Relaxed structures: P4/mmm FePt(101) on I-42d AgAlSe2(101)

6 cells of FePt(101) on 2 of AgAlSe2(101), with [1-2-1] along [11-1]; the film is strained by +2.0% and −3.5% in the plane and +0.8% along its normal. The learned potential PET-MAD placed the film on the substrate, for up to three pairs of terminations. DFT then relaxed up to 6 Å on each side of the interface, with the rest of the substrate held and the rest of the film rigid, and the same atoms of each slab alone.

The interface (16 Ag, 16 Al, 36 Fe, 36 Pt and 32 Se atoms), relaxed in r2SCAN+rVV10:
136
Lattice="-2.9881 6.2045 0 -8.9642 -6.2045 0 0 0 46.08" pbc="T T F"
Se -10.371 0.529 6.735
Se -4.395 0.528 6.735
Se -7.307 -1.838 7.559
Se -4.319 4.367 7.559
Al -6.349 -3.951 7.843
Al -3.361 2.254 7.843
Al -5.948 -0.061 8.395
Al -2.96 6.144 8.395
Se -7.326 1.885 8.982
Se -1.349 1.885 8.982
Ag -8.791 -2.226 9.688
Ag -5.803 3.979 9.688
Se -10.685 -0.514 10.414
Se -4.709 -0.514 10.414
Ag -8.952 1.404 11.001
Ag -2.976 1.404 11.001
Se -7.47 -2.797 11.905
Se -4.482 3.408 11.905
Al -5.976 -0.991 12.369
Al -2.988 5.214 12.369
Se -7.252 0.92 13.023
Se -1.276 0.92 13.023
Al -8.964 -3.373 13.678
Al -5.976 2.831 13.678
Se -10.458 -1.567 14.142
Se -4.482 -1.567 14.142
Ag -8.964 0.448 14.987
Ag -2.988 0.448 14.987
Se -7.688 -3.845 15.642
Se -4.7 2.359 15.642
Ag -5.976 -1.934 16.297
Ag -2.988 4.27 16.297
Se -7.47 0.081 17.142
Se -1.494 0.082 17.142
Al -8.964 -4.317 17.606
Al -5.976 1.887 17.606
Se -10.24 -2.406 18.261
Se -4.264 -2.406 18.261
Al -8.964 -0.495 18.915
Al -2.988 -0.495 18.915
Se -7.47 -4.894 19.379
Se -4.482 1.311 19.379
Ag -5.976 -2.878 20.225
Ag -2.988 3.326 20.225
Se -7.688 -0.967 20.879
Se -1.712 -0.967 20.879
Ag -8.844 -5.383 21.572
Ag -5.936 0.899 21.558
Se -1.393 2.857 22.345
Se -7.459 2.903 22.391
Al -2.98 -1.48 22.828
Al -8.917 -1.488 22.868
Se -10.262 0.385 23.638
Se -4.308 0.378 23.581
Al -2.963 2.326 24.066
Al -5.997 -3.843 24.178
Se -4.153 4.378 24.36
Se -7.331 -1.896 24.597
Ag -4.76 -0.598 26.013
Ag -11.591 0.181 26.008
Se -7.739 1.711 26.12
Ag -5.631 3.356 26.113
Ag -9.406 -1.629 26.199
Se -2.1 1.516 26.202
Fe -5.647 -3.107 28.122
Fe -3.682 1.075 28.191
Pt -1.419 2.781 28.243
Pt -7.953 -4.606 28.341
Fe -1.268 0.062 28.261
Pt -8.517 0.451 28.327
Fe -6.245 2.06 28.309
Fe -8.071 -2.042 28.396
Pt -3.497 -1.52 28.391
Fe -10.799 -0.929 28.388
Pt -5.979 -0.549 28.431
Pt -4.019 3.633 28.416
Pt -7.671 2.117 30.447
Fe -9.421 -4.608 30.514
Pt -7.151 -3.071 30.504
Pt -9.669 -2.046 30.497
Pt -2.677 0.074 30.481
Pt -5.151 1.115 30.469
Fe -2.898 2.627 30.54
Pt -3.202 5.201 30.539
Fe -4.92 -1.483 30.594
Fe -7.434 -0.449 30.59
Fe -9.906 0.564 30.554
Fe -5.447 3.691 30.579
Pt -8.442 -5.798 32.724
Fe -6.193 -4.269 32.719
Fe -8.673 -3.222 32.718
Pt -3.968 -2.723 32.73
Pt -6.454 -1.682 32.736
Fe -1.733 -1.136 32.744
Pt -8.95 -0.653 32.733
Fe -4.204 -0.11 32.719
Fe -6.687 0.905 32.687
Pt -1.966 1.438 32.727
Pt -4.454 2.47 32.726
Fe -2.213 4.033 32.748
Pt -7.719 -4.414 34.926
Pt -10.209 -3.38 34.926
Fe -5.478 -2.863 34.926
Fe -7.968 -1.829 34.926
Pt -3.237 -1.312 34.926
Fe -10.458 -0.794 34.926
Pt -5.727 -0.278 34.926
Fe -0.996 0.239 34.926
Pt -8.217 0.757 34.926
Fe -3.486 1.274 34.926
Fe -5.976 2.308 34.926
Pt -3.735 3.859 34.926
Fe -9.261 -4.513 37.141
Pt -7.02 -2.962 37.141
Pt -9.51 -1.928 37.141
Fe -4.779 -1.411 37.141
Fe -7.269 -0.377 37.141
Pt -2.538 0.14 37.141
Fe -9.759 0.657 37.141
Pt -5.028 1.174 37.141
Pt -7.518 2.208 37.141
Fe -2.787 2.725 37.141
Fe -5.277 3.759 37.141
Pt -3.036 5.31 37.141
Pt -8.313 -5.647 39.356
Fe -6.072 -4.096 39.356
Fe -8.562 -3.062 39.356
Pt -3.831 -2.545 39.356
Pt -6.321 -1.511 39.356
Fe -1.59 -0.994 39.356
Pt -8.811 -0.477 39.356
Fe -4.08 0.04 39.356
Fe -6.57 1.074 39.356
Pt -1.839 1.591 39.356
Pt -4.329 2.625 39.356
Fe -2.088 4.177 39.356

The strained slab of P4/mmm FePt(101) alone (36 Fe and 36 Pt atoms), relaxed in r2SCAN+rVV10:
72
Lattice="-2.9881 6.2045 0 -8.9642 -6.2045 0 0 0 25.6" pbc="T T F"
Fe -6.131 -3.397 7.153
Fe -8.621 -2.363 7.153
Fe -11.111 -1.329 7.153
Fe -1.649 -0.295 7.153
Fe -4.139 0.739 7.153
Fe -6.629 1.773 7.153
Pt -8.403 -4.958 7.43
Pt -3.921 -1.856 7.43
Pt -6.411 -0.822 7.43
Pt -8.901 0.212 7.43
Pt -1.929 2.281 7.43
Pt -4.419 3.315 7.43
Pt -7.422 -3.011 9.385
Pt -9.912 -1.977 9.385
Pt -2.94 0.091 9.385
Pt -5.43 1.125 9.385
Pt -7.92 2.159 9.385
Pt -3.438 5.261 9.385
Fe -9.681 -4.54 9.629
Fe -5.199 -1.438 9.629
Fe -7.689 -0.404 9.629
Fe -10.179 0.63 9.629
Fe -3.207 2.698 9.629
Fe -5.697 3.732 9.629
Pt -8.724 -5.83 11.724
Fe -6.46 -4.256 11.674
Fe -8.95 -3.222 11.674
Pt -4.242 -2.727 11.724
Pt -6.732 -1.693 11.724
Fe -1.978 -1.154 11.674
Pt -9.222 -0.659 11.724
Fe -4.468 -0.12 11.674
Fe -6.958 0.914 11.674
Pt -2.249 1.409 11.724
Pt -4.739 2.443 11.724
Fe -2.476 4.016 11.674
Pt -7.986 -4.432 13.908
Fe -5.745 -2.881 13.908
Fe -8.235 -1.847 13.908
Pt -3.504 -1.33 13.908
Fe -10.725 -0.813 13.908
Pt -5.994 -0.296 13.908
Fe -1.263 0.221 13.908
Pt -8.484 0.738 13.908
Fe -3.753 1.255 13.908
Fe -6.243 2.289 13.908
Pt -1.512 2.806 13.908
Pt -4.002 3.84 13.908
Fe -9.528 -4.532 16.123
Pt -7.287 -2.981 16.123
Pt -9.777 -1.947 16.123
Fe -5.046 -1.429 16.123
Fe -7.536 -0.396 16.123
Pt -2.805 0.122 16.123
Fe -10.026 0.639 16.123
Pt -5.295 1.156 16.123
Pt -7.785 2.19 16.123
Fe -3.054 2.707 16.123
Fe -5.544 3.741 16.123
Pt -3.303 5.292 16.123
Pt -8.58 -5.666 18.338
Fe -6.339 -4.114 18.338
Fe -8.829 -3.08 18.338
Pt -4.098 -2.563 18.338
Pt -6.588 -1.529 18.338
Fe -1.857 -1.012 18.338
Pt -9.078 -0.495 18.338
Fe -4.347 0.022 18.338
Fe -6.837 1.056 18.338
Pt -2.106 1.573 18.338
Pt -4.596 2.607 18.338
Fe -2.355 4.158 18.338
